AsZrN2Cl (I-4m2)

AsZrN2Cl was modelled from VZrN2Cl (I-4m2; itself a randomly generated crystal) by replacing V by As.

PBEsol: plane-wave DFT, gave the structure
SevenNet-l3i5: machine-learned potential, relaxed for itself

Computing times, on virtual CPUs of a shared Intel Xeon (Granite Rapids) server
Method | k-points | One run
PBEsol | 6×6×6 | 1.8 min on 1 CPU
r2SCAN | 6×6×6 | 73 s on 1 CPU
HSE06 | 4×3×4 | 2.8 min on 2 CPUs
SevenNet-l3i5 | n/a | under 1 s on 1 CPU
One run is the wall time to compute the 10-atom cell from scratch, at fixed geometry with those k-points, plus any analysis of its bands, orbitals and charges, which differs between methods.

A machine-learned potential finds that this structure, once disturbed, distorts and gains at least 209 meV per atom.

Tetragonal, I-4m2 (No. 119), with a = 3.723 Å, c = 11.725 Å
N 4e (0, 0, 0.3330)
Cl 2a (0, 0, 0)
As 2b (0, 0, 1/2)
Zr 2d (1/2, 0, 1/4)

Zr has 4 N at 2.10 Å; As has 4 Cl at 2.63 and 2 N at 1.96 Å.

Method | Formation energy (eV/atom) | Volume per atom (Å³)
PBEsol | −0.363 | 16.25
SevenNet-l3i5 | −0.387 | 16.66

It has no band gap in PBEsol.

At 0 K, SevenNet-l3i5 finds it unstable, with imaginary vibration at the zone centre (down to 126i cm⁻¹).